Relaxed crystal structures

MnV2O6 (Pbcn), relaxed in r2SCAN+U:
{"group": "Pbcn", "cell": {"a": 13.706, "b": 5.599, "c": 4.841}, "sites": [["Mn", "4c", 0, 0.1903, 0.25], ["V", "8d", 0.1643, 0.3167, 0.7596], ["O", "8d", 0.1, 0.4047, 0.4607], ["O", "8d", 0.0852, 0.1221, 0.8984], ["O", "8d", 0.254, 0.1383, 0.6021]]}

CeVO3 (P21/m), relaxed in r2SCAN+U:
{"group": "P2_1/m", "cell": {"a": 7.769, "b": 7.729, "c": 8.007, "beta": 92.07}, "sites": [["Ce", "2e", 0.2158, 0.25, 0.2675], ["Ce", "2e", 0.2306, 0.25, 0.7777], ["Ce", "2e", 0.7166, 0.25, 0.7701], ["Ce", "2e", 0.7296, 0.25, 0.2758], ["V", "2a", 0, 0, 0], ["V", "2b", 0.5, 0, 0], ["V", "2c", 0, 0, 0.5], ["V", "2d", 0.5, 0, 0.5], ["O", "2e", 0.0552, 0.25, 0.5347], ["O", "2e", 0.4693, 0.25, 0.4396], ["O", "2e", 0.5614, 0.25, 0.0291], ["O", "2e", 0.9691, 0.25, 0.9393], ["O", "4f", 0.0501, 0.5494, 0.7511], ["O", "4f", 0.2489, 0.0458, 0.0522], ["O", "4f", 0.2499, 0.5437, 0.4497], ["O", "4f", 0.4508, 0.0481, 0.7491]]}

FeV3O8 (P1), relaxed in r2SCAN+U:
{"group": "P1", "cell": {"a": 4.566, "b": 4.56, "c": 5.832, "alpha": 89.8, "beta": 89.2, "gamma": 90.01}, "sites": [["Fe", "1a", 0, 0, 0], ["V", "1a", 0.0495, -0.0142, 0.5078], ["V", "1a", 0.5251, 0.4704, 0.2347], ["V", "1a", 0.5338, 0.4863, 0.7404], ["O", "1a", 0.3105, 0.3089, -0.0125], ["O", "1a", 0.7003, 0.683, -0.0066], ["O", "1a", 0.2981, 0.284, 0.4965], ["O", "1a", 0.693, 0.6847, 0.5055], ["O", "1a", 0.1936, 0.797, 0.2671], ["O", "1a", 0.7921, 0.1967, 0.2604], ["O", "1a", 0.2004, 0.7945, 0.7312], ["O", "1a", 0.8057, 0.1834, 0.7311]]}

FeV3O8 (Amm2), relaxed in r2SCAN+U:
{"group": "Amm2", "cell": {"a": 5.883, "b": 6.301, "c": 6.582}, "sites": [["Fe", "2a", 0, 0, 0], ["V", "2b", 0.5, 0, 0.0455], ["V", "4c", 0.2492, 0, 0.539], ["O", "4c", 0.2595, 0, 0.801], ["O", "4c", 0.2677, 0, 0.1987], ["O", "4d", 0, 0.1915, 0.5014], ["O", "4e", 0.5, 0.2041, 0.5001]]}

MnV2O6 (P42/mnm), relaxed in r2SCANh:
{"group": "P4_2/mnm", "cell": {"a": 4.417, "c": 8.768}, "sites": [["Mn", "2a", 0, 0, 0], ["V", "4e", 0, 0, 0.334], ["O", "4f", 0.3027, 0.3027, 0], ["O", "8j", 0.303, 0.303, 0.3362]]}

MnV5O12 (P1), relaxed in r2SCAN+U:
{"group": "P1", "cell": {"a": 5.347, "b": 4.454, "c": 7.404, "alpha": 90.23, "beta": 86.56, "gamma": 90.3}, "sites": [["Mn", "1a", 0.0052, -0.0056, 0.0028], ["V", "1a", 0.6856, 0.9857, 0.3367], ["V", "1a", 0.3388, 0.985, 0.6757], ["V", "1a", 0.1834, 0.4747, 0.3391], ["V", "1a", 0.8417, 0.4932, 0.675], ["V", "1a", 0.5105, 0.4845, 0.0074], ["O", "1a", 0.2064, 0.3024, 0.1028], ["O", "1a", 0.8651, 0.3017, 0.4328], ["O", "1a", 0.5303, 0.3025, 0.7663], ["O", "1a", 0.7967, 0.6963, 0.8999], ["O", "1a", 0.1347, 0.7039, 0.5669], ["O", "1a", 0.4679, 0.7025, 0.2343], ["O", "1a", 0.3687, 0.1998, 0.4355], ["O", "1a", 0.0319, 0.1969, 0.771], ["O", "1a", 0.7073, 0.1968, 0.0978], ["O", "1a", 0.6372, 0.7972, 0.568], ["O", "1a", 0.9694, 0.8024, 0.2309], ["O", "1a", 0.2971, 0.8019, 0.9033]]}

MnV5O12 (C2), relaxed in r2SCANh:
{"group": "C2", "cell": {"a": 8.583, "b": 6.285, "c": 6.904, "beta": 111.42}, "sites": [["Mn", "2a", 0, 0.0095, 0], ["V", "4c", 0.3317, 0.0192, 0.3316], ["V", "2b", 0, 0.0234, 0.5], ["V", "4c", 0.3316, 0.0184, 0.8355], ["O", "4c", 0.1034, 0.0045, 0.7997], ["O", "4c", 0.4309, -0.001, 0.1343], ["O", "4c", 0.7654, -0.0001, 0.4663], ["O", "2b", 0, 0.3043, 0.5], ["O", "2b", 0, 0.7051, 0.5], ["O", "4c", 0.341, 0.3047, 0.8381], ["O", "4c", 0.3386, 0.701, 0.8364]]}

MnV5O12 (Amm2), relaxed in r2SCANh:
{"group": "Amm2", "cell": {"a": 2.945, "b": 18.75, "c": 6.281}, "sites": [["Mn", "2a", 0, 0, 0.0014], ["V", "4d", 0, 0.3307, 0.0203], ["V", "4e", 0.5, 0.1637, 0.0232], ["V", "2b", 0.5, 0, 0.5019], ["O", "4d", 0, 0.1001, 0.0033], ["O", "4d", 0, 0.2338, 0.0039], ["O", "4d", 0, 0.4334, 0.0004], ["O", "4e", 0.5, 0.1669, 0.3046], ["O", "4e", 0.5, 0.1663, 0.7078], ["O", "2b", 0.5, 0, 0.1956], ["O", "2b", 0.5, 0, 0.8063]]}

MnV4O10 (C2), relaxed in r2SCANh:
{"group": "C2", "cell": {"a": 13.302, "b": 6.601, "c": 6.863, "beta": 92.38}, "sites": [["Mn", "4c", 0.1994, 0.009, 0.1997], ["V", "2a", 0, 0.0535, 0], ["V", "4c", 0.397, 0.0417, 0.3967], ["V", "2b", 0, 0.0561, 0.5], ["V", "4c", 0.1996, 0.0453, 0.6992], ["V", "4c", 0.3996, 0.0486, 0.9027], ["O", "4c", 0.0583, 0.006, 0.7591], ["O", "4c", 0.2601, 0.0086, 0.9575], ["O", "4c", 0.4612, 0.0056, 0.1607], ["O", "4c", 0.661, 0.0035, 0.3547], ["O", "4c", 0.8618, 0.0108, 0.5589], ["O", "2b", 0, 0.3122, 0.5], ["O", "2b", 0, 0.6978, 0.5], ["O", "4c", 0.1956, 0.3052, 0.6955], ["O", "4c", 0.1907, 0.7044, 0.6889], ["O", "4c", 0.4036, 0.3056, 0.9049], ["O", "4c", 0.4077, 0.7035, 0.9104]]}

MnV5O12 (Pm), relaxed in r2SCAN+U:
{"group": "Pm", "cell": {"a": 13.346, "b": 2.962, "c": 4.444, "beta": 90.08}, "sites": [["Mn", "1a", 0.0013, 0, -0.0085], ["V", "1a", 0.3339, 0, 0.9837], ["V", "1a", 0.6696, 0, -0.0126], ["V", "1b", 0.1671, 0.5, 0.4815], ["V", "1b", 0.503, 0.5, 0.4838], ["V", "1b", 0.8373, 0.5, 0.4938], ["O", "1a", 0.0997, 0, 0.306], ["O", "1a", 0.433, 0, 0.303], ["O", "1a", 0.7684, 0, 0.2868], ["O", "1a", 0.2323, 0, 0.7104], ["O", "1a", 0.5676, 0, 0.704], ["O", "1a", 0.9014, 0, 0.683], ["O", "1b", 0.2669, 0.5, 0.2104], ["O", "1b", 0.6016, 0.5, 0.2009], ["O", "1b", 0.9348, 0.5, 0.1833], ["O", "1b", 0.0663, 0.5, 0.805], ["O", "1b", 0.4013, 0.5, 0.8026], ["O", "1b", 0.7355, 0.5, 0.7874]]}

MnV5O12 (Pm), relaxed in r2SCANh:
{"group": "Pm", "cell": {"a": 13.285, "b": 2.946, "c": 4.425, "beta": 90.22}, "sites": [["Mn", "1a", 0.0014, 0, -0.0097], ["V", "1a", 0.3341, 0, 0.9807], ["V", "1a", 0.6702, 0, -0.0156], ["V", "1b", 0.1675, 0.5, 0.4787], ["V", "1b", 0.5037, 0.5, 0.4804], ["V", "1b", 0.838, 0.5, 0.491], ["O", "1a", 0.0988, 0, 0.3046], ["O", "1a", 0.4327, 0, 0.3033], ["O", "1a", 0.7683, 0, 0.2887], ["O", "1a", 0.2319, 0, 0.7104], ["O", "1a", 0.5676, 0, 0.7049], ["O", "1a", 0.9019, 0, 0.6848], ["O", "1b", 0.2664, 0.5, 0.2103], ["O", "1b", 0.6016, 0.5, 0.2017], ["O", "1b", 0.9348, 0.5, 0.1827], ["O", "1b", 0.0657, 0.5, 0.8062], ["O", "1b", 0.401, 0.5, 0.8026], ["O", "1b", 0.7357, 0.5, 0.7887]]}

MnV5O12 (P2/c), relaxed in r2SCAN+U:
{"group": "P2/c", "cell": {"a": 13.573, "b": 5.441, "c": 4.876, "beta": 89.14}, "sites": [["Mn", "2e", 0, 0.1897, 0.25], ["V", "4g", 0.1669, 0.3186, 0.7568], ["V", "4g", 0.3361, 0.1714, 0.2486], ["V", "2f", 0.5, 0.3352, 0.75], ["O", "4g", 0.1016, 0.4017, 0.4573], ["O", "4g", 0.0865, 0.119, 0.898], ["O", "4g", 0.2603, 0.1323, 0.6016], ["O", "4g", 0.2482, 0.3618, 0.0946], ["O", "4g", 0.4104, 0.1264, 0.9169], ["O", "4g", 0.4256, 0.3731, 0.4179]]}

MnV5O12 (C2/m), relaxed in r2SCAN+U:
{"group": "C2/m", "cell": {"a": 11.985, "b": 10.99, "c": 6.635, "beta": 106.75}, "sites": [["Mn", "4i", 0.8062, 0, 0.7049], ["V", "8j", 0.8103, 0.332, 0.7359], ["V", "4i", 0.8987, 0, 0.275], ["V", "8j", 0.8981, 0.3357, 0.3075], ["O", "4i", 0.8696, 0, 0.0197], ["O", "8j", 0.8672, 0.335, 0.9917], ["O", "4i", 0.7335, 0, 0.3395], ["O", "8j", 0.73, 0.3237, 0.3213], ["O", "4i", 0.9539, 0, 0.6395], ["O", "8j", 0.9351, 0.334, 0.6257], ["O", "4i", 0.6276, 0, 0.7058], ["O", "8j", 0.6403, 0.336, 0.6985]]}
